Relaxed structures: F-43m SiGe(110) on C2/m Ga2O3(100)

3 cells of SiGe(110) on 4 of Ga2O3(100), with [001] along [001]; the film is strained by +5.0% and +3.6% in the plane and −2.1% along its normal. The learned potential PET-MAD placed the film on the substrate, for up to three pairs of terminations. DFT then relaxed up to 6 Å on each side of the interface, with the rest of the substrate held and the rest of the film rigid, and the same atoms of each slab alone.

The interface (Ga64Ge36H6O96Si36), relaxed in r2SCAN+rVV10:
238
Lattice="0 5.807 0 -12.1587 0 0 0 0 60.48" pbc="T T F"
O -10.641 1.219 7.145
O -7.601 1.219 7.145
O -4.562 1.219 7.145
O -1.522 1.219 7.145
O -10.639 4.522 7.163
O -7.599 4.522 7.163
O -4.56 4.522 7.163
O -1.52 4.522 7.163
Ga -9.121 5.777 7.422
Ga -6.081 5.777 7.422
Ga -3.042 5.777 7.422
Ga -0.002 5.777 7.422
Ga -10.639 2.866 8.022
Ga -7.6 2.866 8.022
Ga -4.56 2.866 8.022
Ga -1.52 2.866 8.022
O -9.12 2.854 9.084
O -6.08 2.854 9.084
O -3.04 2.854 9.084
O 0 2.854 9.084
O -9.119 5.8 9.312
O -6.079 5.8 9.312
O -3.04 5.8 9.312
O 0 5.8 9.312
Ga -10.639 5.769 10.327
Ga -7.599 5.769 10.327
Ga -4.559 5.769 10.327
Ga -1.52 5.769 10.327
Ga -9.121 2.958 11.033
Ga -6.081 2.958 11.033
Ga -3.042 2.958 11.033
Ga -0.002 2.958 11.033
O -10.64 1.573 11.237
O -7.6 1.573 11.237
O -4.561 1.573 11.237
O -1.521 1.573 11.237
O -10.641 4.153 11.168
O -7.601 4.153 11.168
O -4.561 4.153 11.168
O -1.522 4.153 11.168
O -9.119 0.141 13.145
O -6.079 0.141 13.145
O -3.04 0.141 13.145
O 0 0.141 13.145
O -9.119 2.749 13.056
O -6.079 2.749 13.056
O -3.04 2.749 13.056
O 0 2.749 13.056
Ga -10.639 1.353 13.224
Ga -7.599 1.353 13.224
Ga -4.559 1.353 13.224
Ga -1.52 1.353 13.224
Ga -9.119 4.341 14.032
Ga -6.079 4.341 14.032
Ga -3.04 4.341 14.032
Ga 0 4.341 14.032
O -10.639 4.299 15.071
O -7.599 4.299 15.071
O -4.559 4.299 15.071
O -1.52 4.299 15.071
O -10.639 1.485 15.155
O -7.599 1.485 15.155
O -4.559 1.485 15.155
O -1.52 1.485 15.155
Ga -9.119 1.442 16.194
Ga -6.079 1.442 16.194
Ga -3.04 1.442 16.194
Ga 0 1.442 16.194
Ga -10.639 4.431 17.001
Ga -7.599 4.431 17.001
Ga -4.559 4.431 17.001
Ga -1.52 4.431 17.001
O -9.119 5.643 17.081
O -6.079 5.643 17.081
O -3.04 5.643 17.081
O 0 5.643 17.081
O -9.119 3.035 17.169
O -6.079 3.035 17.169
O -3.04 3.035 17.169
O 0 3.035 17.169
O -10.639 4.206 18.998
O -7.599 4.206 18.998
O -4.559 4.206 18.998
O -1.52 4.206 18.998
O -10.639 1.599 19.086
O -7.599 1.599 19.086
O -4.559 1.599 19.086
O -1.52 1.599 19.086
Ga -9.119 2.811 19.166
Ga -6.079 2.811 19.166
Ga -3.04 2.811 19.166
Ga 0 2.811 19.166
Ga -10.639 5.799 19.974
Ga -7.599 5.799 19.974
Ga -4.559 5.799 19.974
Ga -1.52 5.799 19.974
O -9.119 5.756 21.012
O -6.079 5.756 21.012
O -3.04 5.756 21.012
O 0 5.756 21.012
O -9.119 2.943 21.096
O -6.079 2.943 21.096
O -3.04 2.943 21.096
O 0 2.943 21.096
Ga -10.639 2.9 22.135
Ga -7.599 2.9 22.135
Ga -4.559 2.9 22.135
Ga -1.52 2.9 22.135
Ga -9.119 0.081 22.943
Ga -6.079 0.081 22.943
Ga -3.04 0.081 22.943
Ga 0 0.081 22.943
O -10.639 1.293 23.023
O -7.599 1.293 23.023
O -4.559 1.293 23.023
O -1.52 1.293 23.023
O -10.639 4.492 23.111
O -7.599 4.492 23.111
O -4.559 4.492 23.111
O -1.52 4.492 23.111
O -9.12 5.635 24.908
O -6.016 5.655 24.935
O -0.06 5.656 24.938
O -9.12 3.025 24.962
O -6.026 3.026 24.97
O -0.05 3.025 24.976
Ga -10.657 4.217 25.041
Ga -7.58 4.215 25.04
O -3.038 5.681 25.034
O -3.038 3.055 25.129
Ga -4.556 4.265 25.13
Ga -1.52 4.264 25.132
Ga -9.123 1.426 25.86
Ga -6.014 1.445 25.897
Ga -0.056 1.444 25.908
Ga -3.037 1.46 26.065
O -7.563 1.384 26.84
O -10.67 1.381 26.859
O -10.687 4.312 26.908
O -7.547 4.311 26.904
O -4.582 1.486 27.097
O -1.495 1.485 27.099
O -4.6 4.306 27.131
O -1.478 4.305 27.134
Ga -9.117 4.212 27.847
Ga -12.064 4.394 28.09
Ga -6.172 4.391 28.089
Ga -3.04 4.393 28.093
O -9.114 2.574 28.581
Ga -10.485 1.283 28.788
Ga -7.74 1.288 28.752
O -9.107 5.745 28.803
O -6.224 0.192 28.949
O -12.012 0.193 28.955
O -3.038 0.194 28.953
Ga -4.62 1.196 29.073
Ga -1.454 1.195 29.072
O -11.537 3.191 29.395
O -6.702 3.178 29.388
O -3.058 3.26 29.513
Si -11.234 3.038 31.073
Si -7.025 3.024 31.066
Ge -9.14 1.787 31.193
Si -3.052 3.144 31.198
Ge -4.994 1.812 31.386
Ge -1.104 1.822 31.384
Ge -11.154 4.674 32.867
Ge -7.108 4.666 32.861
Si -9.13 0.248 32.982
Ge -3.05 4.707 32.993
Si -5.077 0.197 33.074
Si -1.026 0.204 33.072
Si -11.141 3.155 34.821
Si -7.119 3.154 34.821
Ge -9.13 1.715 34.888
Ge -5.093 1.745 34.912
Ge -1.009 1.746 34.913
Si -3.051 3.129 34.86
Si -9.13 0.235 36.793
Si -5.077 0.235 36.793
Si -1.024 0.235 36.793
Ge -11.157 4.625 36.793
Ge -7.104 4.625 36.793
Ge -3.051 4.625 36.793
Ge -9.13 1.721 38.707
Ge -5.077 1.721 38.707
Ge -1.024 1.721 38.707
Si -11.157 3.139 38.706
Si -7.104 3.139 38.706
Si -3.051 3.139 38.706
Si -9.13 0.235 40.62
Si -5.077 0.235 40.62
Si -1.024 0.235 40.62
Ge -11.157 4.625 40.62
Ge -7.104 4.625 40.62
Ge -3.051 4.625 40.62
Ge -9.13 1.721 42.534
Ge -5.077 1.721 42.534
Ge -1.024 1.721 42.534
Si -11.157 3.139 42.534
Si -7.104 3.139 42.534
Si -3.051 3.139 42.534
Si -9.13 0.235 44.448
Si -5.077 0.235 44.448
Si -1.024 0.235 44.448
Ge -11.157 4.625 44.448
Ge -7.104 4.625 44.448
Ge -3.051 4.625 44.448
Ge -9.13 1.721 46.362
Ge -5.077 1.721 46.362
Ge -1.024 1.721 46.362
Si -11.157 3.139 46.362
Si -7.104 3.139 46.362
Si -3.051 3.139 46.362
Si -9.127 0.237 48.279
Si -5.074 0.237 48.279
Si -1.021 0.237 48.279
Ge -11.151 4.623 48.277
Ge -7.098 4.623 48.277
Ge -3.045 4.623 48.277
Ge -9.122 1.732 50.19
Ge -5.069 1.732 50.19
Ge -1.016 1.732 50.19
Si -11.15 3.128 50.188
Si -7.097 3.128 50.188
Si -3.044 3.128 50.188
Si -9.121 0.194 52.04
Si -5.069 0.194 52.04
Si -1.016 0.194 52.04
Ge -11.147 4.666 52.025
Ge -7.094 4.666 52.025
Ge -3.041 4.666 52.025
H -9.117 0.972 53.317
H -5.064 0.972 53.317
H -1.012 0.972 53.317
H -11.146 3.867 53.342
H -7.093 3.867 53.342
H -3.04 3.867 53.342

The strained slab of F-43m SiGe(110) alone (Ge36H6Si36), relaxed in r2SCAN+rVV10:
78
Lattice="0 5.807 0 -12.1587 0 0 0 0 35.84" pbc="T T F"
Ge -9.138 1.643 6.755
Ge -5.085 1.643 6.754
Ge -1.032 1.643 6.755
Si -11.164 2.76 7.464
Si -7.111 2.76 7.463
Si -3.058 2.76 7.463
Si -9.136 0.246 8.738
Si -5.083 0.246 8.737
Si -1.031 0.246 8.737
Ge -11.163 4.714 8.746
Ge -7.11 4.714 8.746
Ge -3.057 4.713 8.746
Si -11.162 3.08 10.636
Si -7.109 3.08 10.636
Si -3.056 3.08 10.636
Ge -9.135 1.67 10.672
Ge -5.082 1.669 10.672
Ge -1.03 1.669 10.672
Si -9.134 0.18 12.582
Si -5.081 0.18 12.582
Si -1.028 0.18 12.582
Ge -11.16 4.57 12.583
Ge -7.107 4.57 12.583
Ge -3.054 4.57 12.583
Ge -9.134 1.666 14.497
Ge -5.081 1.666 14.497
Ge -1.028 1.666 14.497
Si -11.16 3.084 14.496
Si -7.107 3.084 14.496
Si -3.054 3.084 14.496
Si -9.134 0.18 16.41
Si -5.081 0.18 16.41
Si -1.028 0.18 16.41
Ge -11.16 4.57 16.41
Ge -7.107 4.57 16.41
Ge -3.054 4.57 16.41
Ge -9.134 1.666 18.324
Ge -5.081 1.666 18.324
Ge -1.028 1.666 18.324
Si -11.16 3.084 18.324
Si -7.107 3.084 18.324
Si -3.054 3.084 18.324
Si -9.134 0.18 20.238
Si -5.081 0.18 20.238
Si -1.028 0.18 20.238
Ge -11.16 4.57 20.238
Ge -7.107 4.57 20.238
Ge -3.054 4.57 20.238
Ge -9.134 1.666 22.152
Ge -5.081 1.666 22.152
Ge -1.028 1.666 22.152
Si -11.16 3.084 22.152
Si -7.107 3.084 22.152
Si -3.054 3.084 22.152
Si -9.13 0.182 24.069
Si -5.077 0.182 24.069
Si -1.024 0.182 24.069
Ge -11.155 4.567 24.067
Ge -7.102 4.567 24.067
Ge -3.049 4.567 24.067
Ge -9.125 1.676 25.98
Ge -5.072 1.676 25.98
Ge -1.019 1.676 25.98
Si -11.153 3.073 25.978
Si -7.1 3.073 25.978
Si -3.047 3.073 25.978
Si -9.125 0.139 27.83
Si -5.072 0.139 27.83
Si -1.019 0.139 27.83
Ge -11.15 4.611 27.815
Ge -7.097 4.611 27.815
Ge -3.045 4.611 27.815
H -9.121 0.916 29.107
H -5.068 0.916 29.107
H -1.015 0.916 29.107
H -11.15 3.812 29.132
H -7.097 3.812 29.132
H -3.044 3.812 29.132
